Relaxed point defects in Ni2AlO4 (Fd-3m)

Each is one defect in a periodic cell, named by the atoms that it adds and removes. Nearby atoms may have rearranged, and its site needn't be the most stable one. Unless it was free, the lattice is the bulk crystal's, which may come from another functional.

One O vacancy (Al12Ni24O47, net moment 38 μB), relaxed in r2SCAN:
83
Lattice="8.0914 -4.0457 4.0457 8.0914 4.0457 -4.0457 -4.0457 4.0457 8.0914" pbc="T T T"
O 8.148 4.077 -2.039
O 10.232 2.112 -1.882
Al 7.089 3.048 -1.018
O 6.081 0.03 0.011
Ni 8.075 0.007 -0.004
O 8.153 2.011 -0.015
Ni 10.135 2.04 0.035
O 12.091 2.02 -0.014
O 3.983 2.093 0.039
Ni 4.037 4.031 0.017
O 6.013 4.055 0.002
Ni 6.073 6.048 -0.025
O 2.019 0.008 0.051
Al 13.105 0.96 1.007
Al 5.058 1.076 1.054
Ni 4.103 -1.996 2.046
O 12.036 -0.055 2.021
Ni 2.032 0.009 2.023
O 8.143 0.012 2.031
Ni 10.09 -0.03 2.011
Ni 8.103 2.02 2.036
O 10.095 1.966 1.967
Ni 6.12 4.072 2.015
O 6.065 6.049 1.98
Ni 4.079 6.082 2.006
O 4.01 0.071 2.096
O 6.115 2.095 2.079
O 4.155 4.135 2.069
O 8.091 4.063 2.054
Al 11.12 3.003 3.022
Al 7.096 -1.019 3.053
Al 3.727 3.762 3.775
Ni 10.086 -2.059 3.971
O 2.089 0.05 4.004
O 12.127 1.926 4.043
O 0.045 2.059 3.966
Ni 0 4.037 4.043
Ni 8.112 4.027 4.049
Ni 4.042 8.056 4.028
O 8.122 -2.051 4.098
O 10.18 -0.072 4.091
Ni 4.054 0.017 4.057
O 6.036 0.002 4.084
Ni 6.12 2.001 4.077
O 8.125 2.041 4.077
O 5.968 4.028 4.059
O 10.126 4.049 4.056
O 2.025 4.203 4.126
O 4.069 5.912 4.058
O 4.099 2.056 4.195
Al 9.152 0.984 5.113
Al 1.057 1.057 5.053
Al 5.217 5.165 5.2
O 4.032 4.038 5.903
Ni 8.028 -2.059 6.042
O 4.045 -0.007 6.021
O 8.097 4.042 6.02
O -0.009 4.068 6.035
O 1.981 6.1 6.028
O 6.056 -2.053 6.062
O 8.124 -0.096 6.108
Ni 6.068 -0.045 6.061
Ni 4.06 2.001 6.092
O 6.019 1.953 6.069
O 2.089 2.086 6.089
Ni 10.114 4.035 6.055
Ni 1.991 4.084 6.122
O 10.183 2.021 6.166
Al -1.004 3.027 7.086
Al 7.066 3.018 7.07
O 6.058 -0.067 8.019
O 4.029 2.045 7.993
O -0.002 1.975 8.133
Ni 2.015 2.025 8.1
O 8.083 1.967 8.09
Ni 10.089 2.05 8.123
O 10.112 3.946 8.082
O 6.012 4.056 8.062
Al 5.04 0.979 9.047
O 4.041 -0.071 10.109
O 2.034 1.99 10.116
O 6.033 2.031 10.09
Ni 8.054 2.013 10.114
